Relaxed structures: F-43m CuCl(110) on Cmce P(010)

3 cells of CuCl(110) on 4 of P(010), with [1-1-2] along [100]; the film is strained by +0.7% and −2.9% in the plane and +1.3% along its normal. The learned potential PET-MAD placed the film on the substrate, for up to three pairs of terminations. DFT then relaxed up to 6 Å on each side of the interface, with the rest of the substrate held and the rest of the film rigid, and the same atoms of each slab alone.

The interface (36 Cl, 36 Cu and 80 P atoms), relaxed in r2SCAN+rVV10:
152
Lattice="6.5743 0 0 0 8.9673 0 0 0 60.48" pbc="T T F"
P 3.279 0.436 6.643
P 6.566 0.436 6.643
P 1.636 1.893 6.65
P 4.923 1.893 6.65
P 3.279 4.92 6.643
P 6.566 4.92 6.643
P 1.636 6.376 6.65
P 4.923 6.376 6.65
P 1.636 2.674 8.74
P 4.923 2.674 8.74
P 3.278 4.137 8.735
P 6.565 4.137 8.735
P 1.636 7.158 8.74
P 4.923 7.158 8.74
P 3.278 8.621 8.735
P 6.565 8.621 8.735
P 1.644 0.387 11.955
P 4.931 0.387 11.955
P 0 1.855 11.955
P 3.287 1.855 11.955
P 1.644 4.871 11.955
P 4.931 4.871 11.955
P 0 6.339 11.955
P 3.287 6.339 11.955
P 0 2.629 14.066
P 3.287 2.629 14.066
P 1.644 4.097 14.066
P 4.931 4.097 14.066
P 0 7.112 14.066
P 3.287 7.112 14.066
P 1.644 8.58 14.066
P 4.931 8.58 14.066
P 0 0.387 17.285
P 3.287 0.387 17.285
P 1.644 1.855 17.285
P 4.931 1.855 17.285
P 0 4.871 17.285
P 3.287 4.871 17.285
P 1.644 6.339 17.285
P 4.931 6.339 17.285
P 1.644 2.629 19.396
P 4.931 2.629 19.396
P 0 4.097 19.396
P 3.287 4.097 19.396
P 1.644 7.112 19.396
P 4.931 7.112 19.396
P 0 8.58 19.396
P 3.287 8.58 19.396
P 1.644 0.387 22.614
P 4.931 0.387 22.614
P 0 1.855 22.614
P 3.287 1.855 22.614
P 1.644 4.871 22.614
P 4.931 4.871 22.614
P 0 6.339 22.614
P 3.287 6.339 22.614
P 0 2.629 24.726
P 3.287 2.629 24.726
P 1.644 4.097 24.726
P 4.931 4.097 24.726
P 0 7.112 24.726
P 3.287 7.112 24.726
P 1.644 8.58 24.726
P 4.931 8.58 24.726
P 3.274 4.853 27.839
P 4.922 1.768 27.917
P 0 4.832 27.91
P 1.625 6.329 27.927
P 4.944 6.318 27.91
P 3.253 0.307 27.968
P 6.57 0.305 28.094
P 1.617 1.773 28.111
P 4.871 2.553 29.999
P 3.312 4.141 29.96
P 6.488 4.062 30.028
P 1.681 6.996 30.085
P 4.907 7.005 30.058
P 3.292 8.501 30.085
P 1.668 2.723 30.226
P 0.003 8.451 30.232
Cu 5.408 5.365 31.508
Cu 2.33 2.556 32.359
Cu 0.237 8.738 32.411
Cl 4.308 3.74 32.898
Cl 2.304 0.416 33.087
Cl 6.543 6.543 33.097
Cl 5.526 0.676 34.278
Cl 1.21 3.41 34.394
Cl 3.403 6.485 34.432
Cu 5.536 2.995 34.669
Cu 1.353 5.639 34.717
Cu 3.537 8.639 35.124
Cu 2.384 2.936 36.323
Cu 4.543 6.397 36.319
Cu 5.88 8.679 36.263
Cl 0.233 6.575 36.512
Cl 2.186 0.641 36.624
Cl 4.527 3.713 36.552
Cl 5.697 0.597 38.368
Cu 5.69 2.914 38.364
Cl 1.315 3.586 38.368
Cu 1.307 5.903 38.364
Cl 3.506 6.575 38.368
Cu 3.498 8.892 38.364
Cl 2.41 0.597 40.277
Cu 2.402 2.914 40.273
Cl 4.602 3.586 40.277
Cu 4.594 5.903 40.273
Cl 0.219 6.575 40.277
Cu 0.211 8.892 40.273
Cl 5.697 0.597 42.186
Cu 5.69 2.914 42.182
Cl 1.315 3.586 42.186
Cu 1.307 5.903 42.182
Cl 3.506 6.575 42.186
Cu 3.498 8.892 42.182
Cl 2.41 0.597 44.094
Cu 2.402 2.914 44.09
Cl 4.602 3.586 44.094
Cu 4.594 5.903 44.09
Cl 0.219 6.575 44.094
Cu 0.211 8.892 44.09
Cl 5.697 0.597 46.003
Cu 5.69 2.914 45.999
Cl 1.315 3.586 46.003
Cu 1.307 5.903 45.999
Cl 3.506 6.575 46.003
Cu 3.498 8.892 45.999
Cl 2.41 0.597 47.911
Cu 2.402 2.914 47.908
Cl 4.602 3.586 47.911
Cu 4.594 5.903 47.908
Cl 0.219 6.575 47.911
Cu 0.211 8.892 47.908
Cl 5.515 0.713 49.622
Cl 1.132 3.702 49.622
Cl 3.323 6.691 49.622
Cu 5.607 2.978 50.191
Cu 1.224 5.968 50.191
Cu 3.415 8.957 50.191
Cl 1.945 0.825 51.656
Cl 4.136 3.814 51.656
Cl 6.328 6.803 51.656
Cu 6.03 0.31 51.77
Cu 1.648 3.299 51.77
Cu 3.839 6.288 51.77
Cu 5.838 2.768 52.741
Cu 1.455 5.757 52.741
Cu 3.647 8.746 52.741
Cl 5.372 0.791 53.829
Cl 0.989 3.78 53.829
Cl 3.18 6.769 53.829

The strained slab of F-43m CuCl(110) alone (36 Cl and 36 Cu atoms), relaxed in r2SCAN+rVV10:
72
Lattice="6.5743 0 0 0 8.9673 0 0 0 34.56" pbc="T T F"
Cl 2.022 0.738 6.589
Cl 4.216 3.724 6.589
Cl 6.407 6.71 6.587
Cu 2.49 2.713 7.689
Cu 4.679 5.7 7.687
Cu 0.29 8.689 7.677
Cu 2.644 0.262 8.659
Cu 4.852 3.25 8.657
Cu 0.461 6.246 8.659
Cl 5.173 0.777 8.754
Cl 0.793 3.769 8.755
Cl 2.983 6.757 8.753
Cu 2.272 2.974 10.247
Cu 4.46 5.96 10.246
Cu 0.089 8.946 10.234
Cl 2.204 0.68 10.807
Cl 4.396 3.668 10.804
Cl 0.01 6.657 10.806
Cl 5.682 0.564 12.508
Cu 5.674 2.881 12.504
Cl 1.3 3.553 12.508
Cu 1.292 5.871 12.504
Cl 3.491 6.542 12.508
Cu 3.483 8.86 12.504
Cl 2.395 0.564 14.417
Cu 2.387 2.881 14.413
Cl 4.587 3.553 14.417
Cu 4.579 5.871 14.413
Cl 0.204 6.542 14.417
Cu 0.196 8.86 14.413
Cl 5.682 0.564 16.326
Cu 5.674 2.881 16.322
Cl 1.3 3.553 16.326
Cu 1.292 5.871 16.322
Cl 3.491 6.542 16.326
Cu 3.483 8.86 16.322
Cl 2.395 0.564 18.234
Cu 2.387 2.881 18.23
Cl 4.587 3.553 18.234
Cu 4.579 5.871 18.23
Cl 0.204 6.542 18.234
Cu 0.196 8.86 18.23
Cl 5.682 0.564 20.143
Cu 5.674 2.881 20.139
Cl 1.3 3.553 20.143
Cu 1.292 5.871 20.139
Cl 3.491 6.542 20.143
Cu 3.483 8.86 20.139
Cu 2.387 2.881 22.047
Cu 4.579 5.871 22.047
Cu 0.196 8.86 22.047
Cl 2.395 0.564 22.051
Cl 4.587 3.553 22.051
Cl 0.204 6.542 22.051
Cl 5.5 0.681 23.762
Cl 1.117 3.67 23.762
Cl 3.308 6.659 23.762
Cu 5.592 2.946 24.331
Cu 1.209 5.935 24.331
Cu 3.4 8.924 24.331
Cl 1.93 0.792 25.796
Cl 4.121 3.781 25.796
Cl 6.313 6.77 25.796
Cu 6.015 0.277 25.91
Cu 1.633 3.266 25.91
Cu 3.824 6.255 25.91
Cu 5.823 2.735 26.881
Cu 1.44 5.724 26.881
Cu 3.632 8.713 26.881
Cl 5.357 0.758 27.969
Cl 0.974 3.748 27.969
Cl 3.165 6.737 27.969
